Crystal record: Ba2AuO3 (Immm)

Ba2AuO3 was derived from Ba2AgO3 (Immm; itself a constructed crystal) by replacing Ag by Au.

r2SCAN: meta-GGA DFT, gave the structure
HSE06: hybrid DFT, relaxed for itself
PBEsol: plane-wave DFT, relaxed for itself
MACE-MPA-0: machine-learned potential, relaxed for itself

Computing times, on virtual CPUs of a shared AMD EPYC server
Method | k-points | One run
r2SCAN | 10×10×10 | 2 min on 1 CPU
PBEsol | 10×10×10 | 2.3 min on 1 CPU
r2SCAN (second run) | 10×10×10 | 84 s on 1 CPU
HSE06 | 8×8×8 | 49 s on 6 CPUs
MACE-MPA-0 | n/a | under 1 s on 1 CPU
One run is the wall time to compute the 6-atom cell from scratch, at fixed geometry with those k-points, plus any analysis of its bands, orbitals and charges, which differs between methods.

A machine-learned potential finds that this structure, once disturbed, distorts and gains at least 30 meV per atom. HSE06 tends to make a metal's bands too wide and its moments too large, so a GGA is often nearer to measurement. The density of states is a broadened average over interpolated bands, and can be 20% or more from the value at the Fermi level itself.

Orthorhombic, Immm (No. 71), with a = 3.764 Å, b = 4.444 Å, c = 13.237 Å
O 2d (0, 1/2, 0), 4i (0, 0, 0.1568)
Au 2a (0, 0, 0)
Ba 4i (0, 0, 0.3543)

Formation energy (eV/atom): r2SCAN gives −2.044, HSE06 gives −1.803, PBEsol gives −1.929, MACE-MPA-0 gives −1.943
Volume per atom (Å³): r2SCAN gives 18.45, HSE06 gives 18.39, PBEsol gives 17.92, MACE-MPA-0 gives 19.01
Bulk modulus (GPa): HSE06 gives 83, PBEsol gives 87, MACE-MPA-0 gives 70
Density of states at E_F (states/eV per atom): r2SCAN gives 0.07, HSE06 gives 0.06, PBEsol gives 0.08
Shear modulus (GPa): HSE06 gives 37, PBEsol gives 38, MACE-MPA-0 gives 31
Debye temperature from elasticity (K): HSE06 gives 276, PBEsol gives 277, MACE-MPA-0 gives 253

It has no band gap in r2SCAN, and the states at the Fermi level are mainly O p and Au d. It has none in HSE06 either.

At 0 K, r2SCAN finds no imaginary vibration at the zone centre, though MACE-MPA-0 finds it unstable, with imaginary vibration in a supercell of 24 atoms (down to 334i cm⁻¹).